Relaxed structures: RhTi on amorphous Al2O3

The learned potential PET-MAD made the oxide and the electrode by melting and quenching. DFT then relaxed the atoms toward forces of 0.1 eV/Å.

A periodic stack of oxide and electrode (Al58O87Rh39Ti38), relaxed in r2SCAN:
222
Lattice="10.5 0 0 0 10.5 0 0 0 26.3474" pbc="T T T"
O 10.096 10.212 0.082
O 7.648 8.495 0.274
Al 10.036 3.425 0.527
O 7.101 5.731 0.764
Al 0.151 6.476 0.882
O 1.858 6.416 1.121
O 9.208 1.991 1.286
O 1.349 3.291 1.253
O 4.112 4.613 1.323
O 4.403 1.79 1.379
O 6.617 3.318 1.456
O 9.936 4.978 1.534
O 2.463 9.444 1.46
O 6.741 0.31 1.57
Al 4.968 10.489 1.618
Al 10.014 0.431 1.692
Al 7.515 1.86 1.814
Al 7.305 9.08 1.947
O 0.035 7.842 2.056
O 5.552 8.695 2.064
Al 4.989 3.253 2.175
Al 2.917 5.557 2.235
O 0.997 1.018 2.327
Al 1.81 8.096 2.377
Al 7.093 5.887 2.538
O 8.851 9.943 2.737
O 7.868 7.503 2.813
Al 1.486 2.75 2.987
Al 2.394 0.171 3.074
O 3.137 7.137 3.058
O 5.54 6.044 3.209
O 4.171 10.46 3.235
Al 9.703 4.672 3.294
Al 4.827 7.602 3.267
O 7.762 1.933 3.543
O 2.335 4.465 3.524
O 7.973 4.645 3.464
Al 9.467 7.711 3.463
O 1.52 9.294 3.829
O 10.493 3.215 3.857
O 5.453 3.306 3.898
O 2.402 1.696 4.119
O 10.127 6.137 4.088
Al 8.2 0.381 4.246
Al 7.347 3.37 4.612
Al 5.018 10.118 4.764
O 6.722 10.291 4.819
O 4.855 8.351 4.874
O 9.83 0.535 4.986
O 9.784 8.287 5.101
Al 0.409 9.62 5.185
Al 4.937 4.258 5.3
Al 2.512 4.941 5.278
Al 10.079 2.282 5.372
O 4.071 5.799 5.521
O 8.551 2.875 5.805
Al 10.277 6.652 5.849
O 3.797 0.28 5.897
Al 2.75 1.838 5.894
O 3.434 3.476 5.86
O 6.537 4.429 5.908
O 1.39 5.944 6.12
Al 4.752 7.26 6.254
O 1.028 2.289 6.355
O 1.275 9.415 6.65
O 8.988 5.936 6.766
O 6.284 6.969 7.027
Al 7.309 5.423 7.212
Al 2.968 9.752 7.163
O 3.561 8.006 7.338
Ti 2.005 6.641 8.049
Ti 0.9 2.269 8.332
Rh 7 2.903 8.435
Ti 9.671 6.285 8.646
Ti 0.586 9.02 8.586
Ti 6.732 7.66 8.844
Ti 7.861 0.511 8.932
Ti 4.955 1.49 8.864
Rh 2.504 0.593 9.051
Rh 0.716 4.485 9.409
Ti 3.621 8.547 9.578
Rh 7.585 5.551 9.715
Rh 10.164 0.607 9.766
Rh 8.882 8.421 9.88
Rh 3.197 3.084 9.954
Rh 3.058 5.733 9.98
Ti 8.941 3.346 10.133
Ti 5.491 4.25 10.078
Rh 6.059 9.563 10.185
Rh 5.209 6.925 10.849
Rh 6.632 1.743 10.914
Ti 1.129 7.324 10.866
Ti 4.208 0.565 11.2
Ti 1.461 1.802 11.198
Rh 1.876 9.6 11.178
Rh 9.572 5.81 11.56
Ti 8.402 10.322 11.638
Ti 1.357 4.563 11.768
Ti 7.306 7.684 12.029
Rh 9.522 2.026 12.108
Rh 6.917 4.338 12.125
Ti 4.059 3.053 12.406
Rh 9.669 8.363 12.632
Ti 4.139 8.604 12.626
Rh 2.924 6.241 12.709
Rh 6.263 10.256 12.826
Ti 0.324 0.068 13.179
Ti 5.333 5.884 13.188
Rh 2.89 0.676 13.255
Ti 9.257 4.223 13.416
Ti 7.349 2.038 13.498
Rh 1.28 2.815 13.632
Rh 1.774 8.581 13.732
Ti 0.539 6.277 14.028
Rh 8.162 6.477 14.135
Rh 5.373 3.654 14.433
Ti 2.864 4.429 14.549
Ti 5.068 0.885 14.628
Rh 5.849 8.188 14.675
Ti 8.254 9.35 14.658
Rh 9.617 1.472 14.889
Ti 3.297 7.206 15.188
Rh 7.942 3.697 15.485
Rh 3.643 9.721 15.541
Rh 10.302 7.95 15.607
Ti 0.311 3.587 15.768
Ti 1.06 10.339 15.818
Rh 3.279 2.159 15.922
Ti 6.349 5.959 15.903
Rh 7.212 1.087 15.961
Ti 9.173 5.593 16.569
Rh 1.6 5.84 16.622
Rh 4.228 4.942 16.659
Ti 5.681 2.82 16.806
Rh 7.813 7.881 16.807
Ti 6.052 9.672 16.948
Rh 4.529 7.556 17.149
Rh 9.321 10.245 17.123
Rh 0.893 1.724 17.45
Rh 1.969 8.534 17.469
Ti 3.301 0.191 17.726
Ti 8.725 2.431 17.822
Ti 2.549 3.724 17.819
Rh 6.936 4.554 17.853
Ti 10.44 7.495 18.029
Rh 10.466 4.276 18.178
O 4.908 10.059 18.6
Ti 0.513 10.318 18.835
Al 2.899 6.275 19.079
Al 8.159 8.778 19.168
Al 8.768 5.369 19.52
O 2.939 4.365 19.622
O 8.427 2.248 19.819
O 6.656 7.835 19.847
O 9.822 8.326 19.914
O 7.196 10.195 19.865
O 7.089 5.093 19.997
Al 5.674 9.316 20.002
O 4.279 6.78 20.255
O 0.337 3.406 20.448
Al 5.99 6.334 20.463
O 1.843 7.082 20.468
O 0.465 0.645 20.679
Al 7.28 1.225 20.689
Al 2.045 3.425 20.779
Al 9.78 1.968 21.027
O 9.716 5.787 21.043
Al 0.187 7.281 21.063
Al 3.284 7.923 21.326
O 5.739 1.629 21.391
O 4.731 9.272 21.497
O 2.74 1.934 21.598
Al 1.685 0.487 21.897
O 8.578 0.772 21.858
Al 10.483 4.492 22.032
O 2.218 9.285 22.005
O 1.789 4.531 22.201
O 7.734 8.405 22.225
Al 4.376 2.142 22.316
O 6.151 5.999 22.333
O 9.99 2.877 22.585
O 4.462 3.908 22.742
O 3.397 6.934 22.806
O 0.266 7.54 22.869
Al 8.336 9.873 22.896
Al 3.135 5.189 23.047
Al 5.22 9.998 23.124
Al 6.658 7.477 23.154
Al 6.116 4.458 23.263
O 7.417 3.276 23.382
O 0.87 0.204 23.502
Al 1.247 8.919 23.481
O 6.832 0.054 23.622
O 9.781 5.109 23.636
O 4.378 1 23.72
O 5.281 8.381 23.907
Al 9.484 6.804 24.034
Al 9.259 3.379 24.129
Al 7.285 1.655 24.192
O 9.35 9.142 24.164
O 7.649 6.865 24.502
Al 3.81 7.387 24.545
O 8.974 1.498 24.573
O 3.068 5.605 24.761
O 2.444 8.644 24.851
Al 0.11 0.924 24.992
O 5.818 4.668 25.034
O 0.408 2.841 25.322
O 3.585 3.093 25.536
O 6.326 2.137 25.565
Al 4.648 1.613 25.672
O 10.037 7.198 25.746
O 1.855 0.874 25.811
O 8.671 3.892 25.786
Al 9.197 8.818 25.845
Al 4.236 4.936 25.876
O 4.87 6.861 25.932
Al 6.658 7.057 26.035
Al 2.014 2.606 26.114
Al 2.726 9.883 26.136
Al 6.999 4.057 26.229
O 4.42 10.371 26.202

A periodic stack of oxide and electrode (Al58O87Rh39Ti38), relaxed in r2SCAN:
222
Lattice="10.5 0 0 0 10.5 0 0 0 27.3226" pbc="T T T"
O 6.52 3.569 0.253
Al 3.176 6.161 0.26
Al 0.699 0.729 0.429
O 9.276 4.927 0.358
O 6.54 6.048 0.53
Al 6.088 1.899 0.582
O 3.835 4.393 0.572
O 4.335 1.565 0.656
Al 3.874 10.328 0.807
O 2.065 10.099 0.859
Al 3.16 2.849 1.001
O 1.475 6.154 0.999
O 10.172 8.272 0.959
Al 7.613 4.754 1.077
Al 1.43 8.117 1.085
Al 5.995 7.696 1.19
Al 10.442 5.557 1.577
O 4.308 6.932 1.587
O 5.24 9.584 1.671
O 10.46 1.393 1.86
O 6.577 1.526 2.215
O 8.29 9.916 2.404
O 9.353 6.518 2.635
O 2.649 2.575 2.669
O 0.498 4.26 2.659
O 6.95 7.753 2.671
Al 6.58 10.266 2.719
O 7.775 4.298 2.759
O 2.126 7.965 2.803
Al 0.869 2.535 2.899
Al 8.82 8.265 2.997
Al 3.522 6.805 3.213
Al 9.587 0.474 3.284
Al 7.059 2.803 3.515
O 10.244 9.25 3.615
O 2.981 5.181 3.744
Al 8.366 5.713 3.929
O 8.297 1.53 4.048
O 5.278 3.108 3.964
O 0.371 1.468 4.198
Al 3.428 3.338 4.2
Al 1.093 8.355 4.182
Al 1.092 5.037 4.254
Al 6.362 7.74 4.415
O 6.266 9.623 4.368
O 6.574 5.921 4.575
O 4.37 7.667 4.588
O 9.757 4.975 4.794
O 8.334 7.614 4.768
O 1.091 6.725 4.948
O 1.666 3.529 5.035
O 7.314 3.349 5.377
O 3.823 2.086 5.607
O 1.757 9.138 5.6
Al 0.692 2.199 5.749
Al 5.544 2.568 5.722
Al 8.395 1.636 5.859
Al 3.404 8.478 5.94
Al 6.673 4.92 5.993
Al 6.025 10.003 6.083
O 9.433 0.237 6.247
O 6.607 1.154 6.276
O 4.266 9.951 6.397
O 9.688 2.844 6.471
Al 9.527 4.598 6.489
O 1.542 1.016 6.682
O 5.294 4.111 6.665
O 8.104 5.667 6.718
Al 1.026 6.934 6.745
Al 8.376 7.549 6.682
O 6.666 8.385 6.668
Al 0.45 10.056 6.854
Al 3.314 1.036 6.997
O 10.165 8.135 7.022
O 2.763 7.249 7.104
O 0.322 5.425 7.384
Ti 4.637 3.89 8.472
Ti 6.222 8.005 8.697
Ti 3.265 7.105 8.992
Ti 10.072 8.516 9.163
Rh 3.72 1.67 9.294
Rh 1.816 9.821 9.341
Ti 0.112 5.342 9.392
Rh 4.497 9.617 9.408
Rh 8.28 6.917 9.601
Rh 5.384 5.988 9.909
Ti 1.354 1.698 9.981
Ti 7.594 4.602 10.064
Ti 7.48 1.559 10.252
Ti 2.915 4.372 10.296
Rh 9.613 0.262 10.397
Rh 9.693 3.112 10.413
Rh 7.113 9.481 10.468
Rh 5.51 3.179 10.609
Rh 1.351 6.97 10.579
Ti 4.202 8.375 11.422
Ti 5.138 0.586 11.618
Rh 9.355 5.553 11.748
Rh 9.525 8.259 11.688
Ti 1.076 9.605 11.65
Rh 2.901 1.991 11.85
Ti 6.996 7.383 11.851
Rh 3.665 5.962 12.014
Ti 1.273 4.266 12.12
Rh 6.497 5.014 12.362
Rh 0.332 1.343 12.724
Ti 8.852 3.129 12.704
Ti 8.314 10.451 12.653
Rh 6.633 2.07 12.769
Ti 4.319 3.625 13.054
Ti 0.426 6.925 13.44
Rh 5.495 9.048 13.437
Rh 2.59 8.314 13.458
Ti 2.687 0.28 13.793
Rh 10.443 4.502 14.139
Rh 8.277 8.265 14.133
Ti 8.081 5.698 14.17
Ti 4.993 6.431 14.208
Rh 2.331 2.867 14.434
Rh 2.638 5.594 14.437
Ti 0.042 9.556 14.485
Rh 8.392 1.49 14.812
Rh 6.365 3.767 14.845
Ti 5.743 0.901 14.894
Ti 0.28 1.922 15.262
Ti 3.933 8.821 15.749
Rh 6.397 7.766 15.809
Rh 3.48 0.908 16.026
Ti 4.143 3.682 16.03
Rh 1.464 7.847 15.992
Rh 8.89 4.334 16.304
Ti 9.346 7.067 16.254
Ti 8.035 9.898 16.266
Ti 1.142 4.846 16.401
Ti 6.383 5.556 16.761
Ti 1.399 10.309 16.828
Ti 7.219 2.472 16.939
Rh 3.576 5.993 16.945
Rh 5.874 10.32 17.284
Rh 1.781 2.579 17.386
Rh 9.672 1.229 17.492
Rh 9.731 8.836 17.72
Rh 4.971 7.923 18.021
Ti 4.456 1.692 18.1
Ti 2.126 7.401 18.31
Rh 5.257 3.966 18.399
Rh 0.032 5.891 18.432
Rh 7.864 5.246 18.623
Ti 7.304 7.577 18.636
Ti 10.247 3.378 18.703
Ti 2.76 4.518 18.739
Ti 7.921 0.229 19.075
Rh 7.604 2.477 19.305
Al 0.166 0.7 19.736
O 3.323 8.193 19.651
O 0.361 2.451 20.378
Al 4.972 7.611 20.541
O 6.823 7.784 20.502
O 1.061 9.808 20.519
O 9.179 10.388 20.527
O 2.417 5.091 20.57
Al 6.535 4.971 20.747
Al 0.852 6.19 20.896
O 6.354 3.201 20.956
O 4.949 5.85 21.092
Al 2.617 9.093 21.133
O 9.848 7.313 21.271
Al 10.016 9.121 21.48
Al 8.084 7.205 21.652
O 4.482 8.851 21.731
Al 3.661 4.729 21.846
O 1.938 7.516 21.783
Al 0.854 3.127 21.926
O 7.348 0.919 22.334
O 2.588 3.169 22.262
O 0.402 4.865 22.336
O 7.421 5.691 22.343
Al 6.162 2.345 22.496
O 8.24 8.673 22.584
O 2.655 10.299 22.569
O 10.482 1.897 22.967
O 4.882 3.769 22.997
O 0.094 9.581 23.102
O 4.807 1.212 23.15
Al 8.729 1.747 23.204
Al 4.37 9.863 23.191
O 3.343 5.712 23.369
Al 2.538 7.243 23.397
Al 7.462 9.974 23.375
Al 3.58 2.444 23.55
O 7.61 3.1 23.457
Al 1.288 0.335 23.597
Al 7.488 4.8 23.899
Al 0.228 5.402 24.007
O 0.943 7.012 24.242
O 3.516 8.464 24.221
O 5.992 9.62 24.307
O 2.149 1.637 24.445
O 8.514 0.476 24.472
Al 4.435 4.926 24.539
Al 0.083 8.587 24.58
O 9.068 5.178 24.671
O 3.582 3.458 25.13
O 6.169 4.903 25.098
O 1.363 9.724 25.216
O 0.808 4.283 25.356
O 9.232 8.264 25.536
Al 1.967 2.94 25.609
Al 2.882 8.976 25.771
Al 8.526 1.076 26.112
O 9.15 2.631 26.122
Al 9.64 4.228 26.085
O 4.184 5.953 26.081
Al 6.067 9.747 26.093
O 4.314 9.803 26.47
O 6.806 0.835 26.649
Al 5.478 4.947 26.881
O 9.659 0.075 27.017
O 2.529 7.824 27.012
Al 8.983 8.844 27.125
O 7.046 8.679 27.189
O 1.741 2.263 27.256

A periodic stack of oxide and electrode (Al58O87Rh39Ti38), relaxed in r2SCAN:
222
Lattice="10.5 0 0 0 10.5 0 0 0 27.1517" pbc="T T T"
O 3.71 5.189 0.132
O 9.975 7.32 0.144
O 4.279 2.27 0.202
O 6.511 4.014 0.191
O 5.448 10.157 0.431
Al 5.488 8.451 0.475
O 0.156 1.536 0.599
Al 0.456 3.273 0.632
Al 4.861 3.932 0.657
O 7.23 8.01 0.842
Al 2.188 5.216 1.056
Al 5.195 1.097 1.282
Al 7.612 3.346 1.314
O 9.395 3.827 1.289
O 0.127 9.53 1.292
O 4.127 7.924 1.4
O 6.956 1.676 1.647
O 1.942 3.532 1.673
Al 0.013 7.8 1.891
O 1.298 6.445 1.958
Al 0.3 0.583 2.136
O 4.73 4.003 2.445
O 8.99 6.794 2.449
Al 9.244 5.056 2.643
O 4.202 1.232 2.744
Al 7.427 7.643 2.651
Al 2.923 2.512 2.823
O 7.579 4.414 2.767
Al 7.724 0.641 2.867
O 1.794 0.985 2.927
O 5.9 6.727 2.977
O 9.427 1.004 3.13
Al 4.263 7.57 3.067
O 7.415 9.393 3.18
Al 5.966 4.954 3.3
O 0.43 8.005 3.702
O 0.126 4.903 3.777
O 3.193 6.349 3.8
Al 1.347 6.451 3.819
Al 2.975 0.069 3.968
O 4.036 9.083 4.05
O 7.354 1.368 4.42
O 2.46 3.241 4.407
Al 0.794 3.692 4.903
O 7.649 7.43 4.865
O 6.396 4.883 5.006
Al 7.623 9.149 4.989
Al 9.074 1.188 5.147
O 1.632 9.891 5.23
Al 0.206 8.857 5.289
O 9.206 9.889 5.262
O 3.496 1.019 5.355
O 10.433 2.246 5.478
O 1.566 6.439 5.63
Al 3.331 6.161 5.65
Al 4.639 8.968 5.784
O 6.194 9.892 5.783
Al 6.44 1.207 5.935
Al 3.511 2.735 5.9
Al 7.553 6.001 5.851
O 4.636 7.253 5.982
O 3.88 4.558 6.185
O 5.374 2.566 6.315
Al 5.586 4.327 6.485
O 9.029 5.312 6.486
O 0.905 4.258 6.565
O 10.119 7.795 6.609
Al 2.301 0.267 6.718
O 8.014 1.367 6.746
Al 0.229 5.984 6.894
O 3.702 9.667 7.096
O 2.495 2.19 7.3
Al 0.618 2.613 7.296
O 6.655 5.461 7.38
Ti 8.487 4.628 8.389
Ti 9.653 8.435 8.407
Rh 0.381 0.252 8.524
Ti 8.538 1.301 8.59
Ti 6.03 6.712 8.85
Ti 3.756 8.906 8.843
Rh 1.392 7.793 9.017
Rh 3.716 6.503 9.143
Ti 2.519 2.19 9.479
Rh 10.222 3.073 9.483
Rh 6.491 9.001 9.453
Rh 1.874 4.663 9.64
Rh 9.843 6.102 9.564
Rh 7.474 2.739 10.161
Rh 8.908 9.982 10.392
Ti 1.299 9.763 10.536
Rh 4.11 10.432 10.572
Rh 6.86 5.374 10.672
Ti 4.349 4.776 10.813
Ti 7.949 7.658 10.977
Rh 4.897 2.474 11.17
Ti 1.96 6.683 11.183
Ti 6.769 0.405 11.329
Ti 9.895 1.585 11.354
Ti 4.942 7.933 11.371
Ti 9.246 4.535 11.465
Rh 2.114 1.28 11.858
Ti 1.687 3.736 11.859
Rh 10.38 8.154 11.904
Rh 2.759 8.682 12.503
Rh 8.025 2.66 12.791
Ti 4.238 0.235 13.044
Ti 6.263 5.707 13.048
Rh 0.397 5.692 13.084
Rh 6.574 8.545 13.129
Rh 3.489 5.81 13.195
Rh 8.659 10.317 13.184
Ti 4.376 3.317 13.394
Ti 0.552 10.42 13.531
Rh 0.12 2.705 13.653
Ti 9.041 7.737 13.934
Rh 6.261 1.001 13.969
Ti 8.984 4.562 14.278
Rh 2.612 2.186 14.428
Ti 4.555 7.885 14.443
Ti 1.459 7.651 14.585
Rh 6.495 3.566 14.762
Ti 1.769 4.573 14.915
Rh 2.597 9.944 14.904
Ti 8.892 1.499 15.135
Rh 7.11 6.432 15.15
Ti 7.047 9.632 15.472
Rh 10.133 9.341 15.626
Ti 4.431 1.246 15.89
Ti 4.857 4.963 15.945
Rh 10.172 6.301 15.854
Ti 1.24 1.27 16.418
Rh 10.279 3.474 16.466
Rh 2.526 6.484 16.684
Ti 7.789 4.213 16.808
Rh 6.643 1.885 16.913
Rh 5.378 7.918 16.872
Rh 3.013 3.526 16.964
Ti 2.962 9.066 17.014
Ti 8.13 7.489 17.117
Rh 8.234 10.46 17.369
Rh 3.298 0.872 17.96
Ti 1.248 4.789 18.14
Rh 6.349 5.503 18.101
Ti 0.41 7.8 18.136
Ti 5.678 10.037 18.146
Rh 0.447 10.382 18.125
Ti 9.282 2.049 18.188
Ti 5.305 3.036 18.439
Rh 9.36 5.71 18.438
Ti 4.227 6.448 18.443
Rh 8.863 8.585 18.97
Al 7.892 4.266 19.765
O 8.764 2.7 20.017
O 3.738 7.363 20.131
O 5.404 9.944 20.136
O 1.746 4.896 20.169
O 0.986 7.712 20.176
O 5.53 2.415 20.4
Al 2.213 6.546 20.543
Al 8.767 6.545 20.838
O 0.749 2.184 20.944
Al 4.104 8.967 20.87
Al 0.933 9.27 20.944
Al 6.075 0.829 21.048
O 2.595 10.021 21.012
O 8.173 8.184 21.18
O 10.114 10.423 21.231
Al 9.516 1.675 21.26
O 7.583 5.222 21.3
O 3.118 2.623 21.382
Al 1.637 3.636 21.366
O 7.767 0.714 21.49
Al 2.133 1.152 21.527
Al 4.716 3.273 21.814
Al 8.587 9.694 21.85
O 4.787 5.053 21.954
O 2.341 6.48 22.33
O 9.717 6.394 22.431
O 4.447 8.375 22.513
O 5.224 0.569 22.625
O 6.47 3.137 22.742
Al 6.537 5.01 22.696
O 0.794 8.72 22.723
Al 4.154 6.525 22.911
O 9.555 2.399 22.968
Al 0.793 7.003 23.032
O 1.48 0.822 23.165
O 1.465 3.768 23.176
Al 8.011 2.874 23.631
O 5.946 6.452 23.585
O 8.967 9.845 23.581
O 4.279 3.073 23.672
Al 4.687 9.681 23.887
Al 0.272 10.058 23.865
Al 5.468 1.781 23.954
Al 0.734 2.227 24.01
O 8.044 4.637 23.989
Al 9.034 6.078 24.074
Al 2.894 3.939 24.275
O 3.495 5.63 24.526
O 6.405 9.28 24.527
O 7.209 1.553 24.592
O 0.225 6.329 24.633
Al 6.439 7.531 24.833
O 3.6 8.659 24.879
Al 7.844 10.374 24.852
O 4.424 0.736 24.957
O 10.389 1.08 25.088
O 8.142 7.206 25.221
O 2.168 2.688 25.36
O 0.641 9.176 25.395
Al 2.307 9 25.948
Al 3.778 6.535 26.047
Al 3.253 1.412 26.095
O 5.379 7.28 26.222
Al 0.632 6.476 26.314
O 8.711 9.869 26.34
O 2.203 7.262 26.524
Al 0.121 0.068 26.582
O 2.22 0.108 26.683
Al 8.53 8.15 26.766
O 0.919 4.832 26.944

A periodic stack of oxide and electrode (Al58O87Rh39Ti38), relaxed in r2SCAN:
222
Lattice="10.5 0 0 0 10.5 0 0 0 27.4629" pbc="T T T"
O 4.899 2.885 0.01
Al 4.023 1.359 0.115
O 8.302 9.713 0.098
O 5.911 7.605 0.217
O 5.4 0.074 0.41
Al 9.635 5.462 0.408
Al 2.443 5.648 0.408
Al 4.732 8.942 0.533
Al 6.464 3.312 0.667
O 9.062 3.758 0.672
Al 7.072 0.158 0.947
O 7.449 1.865 0.907
O 0.777 5.254 0.939
O 8.511 6.601 0.917
Al 10.009 9.727 0.891
O 10.149 0.96 1.126
O 2.626 7.257 1.174
Al 6.865 6.521 1.348
O 1.437 9.579 1.271
O 6.064 4.869 1.545
Al 1.551 1.133 1.551
Al 9.143 2.301 1.761
O 3.452 1.529 1.968
O 2.957 4.68 1.971
O 4.339 9.073 2.265
O 0.794 2.694 2.427
Al 1.246 4.408 2.476
O 9.801 8.975 2.546
Al 4.589 4.863 2.637
O 7.106 9.881 2.562
Al 3.342 7.685 2.742
O 6.975 7.309 2.875
Al 1.005 9.278 3.025
O 4.543 6.507 3.192
O 1.372 0.427 3.34
O 8.369 2.379 3.285
Al 8.204 8.573 3.257
Al 4.119 2.15 3.521
Al 5.518 9.855 3.462
O 5.513 1.087 3.889
O 4.965 3.715 3.898
O 0.456 4.876 3.893
O 2.039 8.109 3.881
Al 1.122 1.977 4.091
Al 5.88 7.12 4.253
Al 7.271 1.703 4.452
O 2.694 2.7 4.482
O 5.406 8.694 4.706
O 8.488 7.874 4.789
O 8.086 0.359 5.182
O 2.934 5.784 5.305
O 6.309 5.81 5.309
O 0.289 1.673 5.527
Al 0.035 5.06 5.554
Al 2.093 7.255 5.579
Al 2.786 4.11 5.711
O 6.943 2.867 5.764
Al 5.68 4.126 5.847
O 0.376 6.815 5.892
Al 9.483 0.646 6.101
Al 9.537 7.982 6.115
O 8.918 4.737 6.192
O 1.163 3.942 6.403
O 10.298 9.55 6.377
Al 7.64 5.945 6.53
O 4.168 3.637 6.7
O 2.507 8.398 6.874
Al 8.038 3.348 7.21
Al 0.755 2.385 7.316
O 8.42 7.312 7.328
O 9.344 1.992 7.374
O 6.672 4.738 7.418
Al 1.187 9.493 7.563
O 1.562 0.74 7.659
Ti 3.852 3.245 8.774
Ti 3.279 8.035 8.791
Rh 6.579 2.071 9.183
Ti 9.048 7.434 9.194
Ti 6.288 4.457 9.349
Ti 9.289 2.095 9.471
Ti 1.145 5.817 9.54
Ti 7.033 10.22 9.478
Rh 9.222 4.85 9.579
Rh 3.79 5.565 9.597
Ti 1.724 0.734 9.677
Rh 1.314 3.253 9.716
Rh 5.596 7.842 9.734
Rh 1.037 8.353 9.738
Rh 4.574 0.195 9.755
Rh 9.6 10.202 9.981
Rh 7.847 8.425 11.159
Ti 7.614 5.851 11.307
Ti 5.719 1.863 11.456
Rh 3.19 2.062 11.491
Rh 8.044 3.066 11.463
Ti 2.801 4.551 11.647
Rh 10.042 6.72 11.598
Ti 10.385 4.14 11.686
Ti 4.734 6.91 11.683
Rh 2.783 9.798 11.684
Rh 0.298 1.541 11.83
Rh 2.219 7.035 11.81
Ti 5.53 9.6 11.793
Rh 5.385 4.457 11.906
Ti 8.308 0.48 12.013
Ti 0.373 9.124 12.09
Rh 8.674 4.991 13.423
Ti 8.488 7.978 13.447
Rh 4.666 0.738 13.632
Ti 2.104 0.824 13.63
Rh 1.703 3.416 13.62
Ti 9.442 2.4 13.879
Rh 6.771 2.881 13.873
Ti 4.214 3.163 13.93
Ti 0.721 6.14 13.874
Ti 2.769 8.406 13.904
Rh 3.602 5.776 13.97
Rh 5.352 8.124 13.984
Ti 6.337 5.652 14.1
Rh 10.145 10.367 14.12
Rh 7.161 10.36 14.18
Rh 10.431 4.199 15.44
Ti 10.355 8.405 15.643
Rh 8.719 6.441 15.653
Ti 7.116 8.484 15.849
Ti 6.051 1.676 15.966
Ti 7.937 3.895 15.978
Rh 5.164 4.389 16.022
Ti 2.481 4.556 16.011
Rh 1.938 9.922 16.023
Ti 4.398 9.873 15.984
Ti 8.721 0.454 16.115
Ti 0.807 1.81 16.126
Rh 3.35 1.945 16.06
Ti 4.574 6.929 16.176
Rh 1.988 7.053 16.161
Ti 10.452 5.789 17.328
Rh 9.326 2.695 17.492
Rh 8.956 8.53 17.627
Rh 6.591 3.033 17.929
Rh 1.528 3.342 17.918
Ti 7.404 6.002 17.887
Rh 3.612 8.585 17.974
Rh 0.096 0.292 18.054
Rh 7.613 0.449 18.086
Rh 4.991 0.678 18.065
Ti 1.073 8.521 18.211
Ti 4.133 3.482 18.344
Ti 6.101 8.799 18.258
Rh 5.088 6.198 18.387
Ti 2.597 0.68 18.503
O 9.064 5.566 19.014
Al 10.088 4.104 19.763
Al 9.911 6.928 19.885
O 0.772 8.137 20.096
O 3.967 3.619 20.252
O 2.737 1.005 20.585
O 0.456 2.643 20.569
Al 2.284 2.773 20.56
O 0.471 5.539 20.599
Al 5.032 4.918 20.919
O 8.79 0.492 21.016
O 6.642 5.831 21
O 8.725 7.747 20.98
O 8.729 3.642 21.1
Al 9.507 2.016 21.324
Al 1.955 5.522 21.587
O 3.728 6.05 21.558
Al 1.377 8.509 21.648
Al 8.968 9.421 21.635
O 3.009 9.083 21.824
Al 7.532 4.597 21.93
Al 3.577 0.35 22.022
Al 7.272 7.235 22.009
O 2.147 3.841 22.115
O 5.994 3.754 22.214
Al 3.863 7.596 22.536
O 5.63 7.793 22.544
O 0.11 9.419 22.459
O 1.61 6.989 22.588
O 3.884 1.98 22.788
O 7.714 9.011 22.826
O 9.809 2.006 23.093
O 8.029 5.917 23.142
O 4.641 10.177 23.33
Al 5.533 2.46 23.389
Al 6.118 9.263 23.475
Al 3.037 3.489 23.671
O 6.955 1.522 23.881
O 0.014 5.01 23.999
Al 0.092 3.234 24.148
O 2.712 5.252 24.238
Al 0.248 9.365 24.213
Al 8.628 1.298 24.269
Al 1.246 6.331 24.314
O 3.527 7.832 24.318
O 10.392 7.591 24.5
O 1.704 2.615 24.628
O 4.638 3.445 24.603
Al 9.098 6.255 24.574
O 1.711 10.132 24.81
O 9.274 10.185 24.886
Al 3.954 9.554 25.061
O 5.776 8.978 25.217
O 9.318 2.593 25.361
O 5.392 6.039 25.393
Al 3.585 6.325 25.379
O 8.006 7.502 25.513
Al 2.188 1.168 25.583
O 3.901 0.771 25.751
Al 6.291 7.433 25.898
Al 5.09 4.238 26.103
O 9.291 5.296 26.123
Al 8.928 8.877 26.119
O 1.89 6.775 26.195
Al 8.568 3.724 26.408
O 6.864 3.977 26.506
O 3.677 5.115 26.789
O 3.455 8.907 26.78
O 0.022 8.701 26.948
O 2.13 1.455 27.332
Al 1.819 8.322 27.315
